Relaxed surfaces of TaGe2 (P6222)

Miller indices refer to the conventional cell with roughly a = 4.9 Å, c = 6.7 Å. A slab's termination, or an adsorbate's site, needn't be the most stable one. Unless it was free, the lattice is the bulk crystal's, which may come from another functional.

A (0001) slab with H added as an adsorbate (Ge12HTa6), relaxed in r2SCAN with the first 12 atoms held:
19
Lattice="4.9704 0 0 -2.4852 4.3045 0 0 0 26.14" pbc="T T F"
Ge 1.407 0.691 5.966
Ge 1.078 3.613 5.966
Ta -1.243 2.152 6.332
Ge 0.046 1.367 8.384
Ge 2.44 2.937 8.384
Ta 2.485 0 8.488
Ge 3.76 0.723 10.684
Ta 1.243 2.152 10.693
Ge -1.275 3.582 10.684
Ta -1.243 2.152 12.947
Ge 1.21 0.723 12.956
Ge 1.275 3.582 12.956
Ta 2.486 0.008 15.136
Ge -0.025 1.385 15.274
Ge 2.516 2.933 15.272
Ta 1.237 2.179 17.473
Ge 3.612 0.752 17.612
Ge -1.134 3.617 17.612
H 1.245 2.178 19.253

A (0001) slab with H added as an adsorbate (Ge12HTa6), relaxed in r2SCAN with the first 12 atoms held:
19
Lattice="4.9704 0 0 -2.4852 4.3045 0 0 0 26.14" pbc="T T F"
Ge 1.407 0.691 5.966
Ge 1.078 3.613 5.966
Ta -1.243 2.152 6.332
Ge 0.046 1.367 8.384
Ge 2.44 2.937 8.384
Ta 2.485 0 8.488
Ge 3.76 0.723 10.684
Ta 1.243 2.152 10.693
Ge -1.275 3.582 10.684
Ta -1.243 2.152 12.947
Ge 1.21 0.723 12.956
Ge 1.275 3.582 12.956
Ge 2.51 2.898 15.199
Ta 0.001 4.281 15.177
Ge -0.07 1.353 15.279
Ta 1.244 2.205 17.337
Ge -1.301 3.349 17.556
Ge 3.252 0.441 17.903
H 0.11 1.107 18.298

A (0001) slab with Cl added as an adsorbate (ClGe12Ta6), relaxed in r2SCAN with the first 12 atoms held:
19
Lattice="4.9704 0 0 -2.4852 4.3045 0 0 0 26.14" pbc="T T F"
Ge 1.407 0.691 5.966
Ge 1.078 3.613 5.966
Ta -1.243 2.152 6.332
Ge 0.046 1.367 8.384
Ge 2.44 2.937 8.384
Ta 2.485 0 8.488
Ge 3.76 0.723 10.684
Ta 1.243 2.152 10.693
Ge -1.275 3.582 10.684
Ta -1.243 2.152 12.947
Ge 1.21 0.723 12.956
Ge 1.275 3.582 12.956
Ta -0.002 4.289 15.139
Ge -0.026 1.375 15.275
Ge 2.503 2.905 15.273
Ge 3.661 0.693 17.523
Ge -1.18 3.573 17.524
Ta 1.243 2.13 17.574
Cl 1.239 2.135 19.876
